Relaxed crystal structures

ScTcC2 (R-3m), relaxed in r2SCAN:
{"group": "R-3m", "cell": {"a": 3.087, "c": 15.683}, "sites": [["Sc", "3a", 0, 0, 0], ["Tc", "3b", 0, 0, 0.5], ["C", "6c", 0, 0, 0.2435]]}

ScZrPS (R3m), relaxed in r2SCAN:
{"group": "R3m", "cell": {"a": 3.708, "c": 18.497}, "sites": [["Sc", "3a", 0, 0, 0], ["Zr", "3a", 0, 0, 0.5116], ["P", "3a", 0, 0, 0.2571], ["S", "3a", 0, 0, 0.755]]}

ScTa3 (Fm-3m), relaxed in r2SCAN:
{"group": "Fm-3m", "cell": {"a": 6.713}, "sites": [["Sc", "4a", 0, 0, 0], ["Ta", "4b", 0.5, 0.5, 0.5], ["Ta", "8c", 0.25, 0.25, 0.25]]}

Sc2NF (R-3m), relaxed in r2SCAN:
{"group": "R-3m", "cell": {"a": 3.241, "c": 16.261}, "sites": [["N", "3a", 0, 0, 0], ["F", "3b", 0, 0, 0.5], ["Sc", "6c", 0, 0, 0.2646]]}

ScTaN2 (I41/amd), relaxed in r2SCAN:
{"group": "I4_1/amd", "origin": 1, "cell": {"a": 4.41, "c": 8.848}, "sites": [["Sc", "4a", 0, 0, 0], ["Ta", "4b", 0, 0, 0.5], ["N", "8e", 0, 0, 0.249]]}

ScZr2Tc (Fm-3m), relaxed in r2SCAN:
{"group": "Fm-3m", "cell": {"a": 6.819}, "sites": [["Tc", "4a", 0, 0, 0], ["Sc", "4b", 0.5, 0.5, 0.5], ["Zr", "8c", 0.25, 0.25, 0.25]]}

ScHfON (P4/mmm), relaxed in r2SCAN:
{"group": "P4/mmm", "cell": {"a": 3.171, "c": 4.5}, "sites": [["Sc", "1a", 0, 0, 0], ["O", "1c", 0.5, 0.5, 0], ["Hf", "1d", 0.5, 0.5, 0.5], ["N", "1b", 0, 0, 0.5]]}

ScO (Pm-3m), relaxed in r2SCAN:
{"group": "Pm-3m", "cell": {"a": 4.311}, "sites": [["Sc", "3c", 0, 0.5, 0.5], ["O", "3d", 0.5, 0, 0]]}
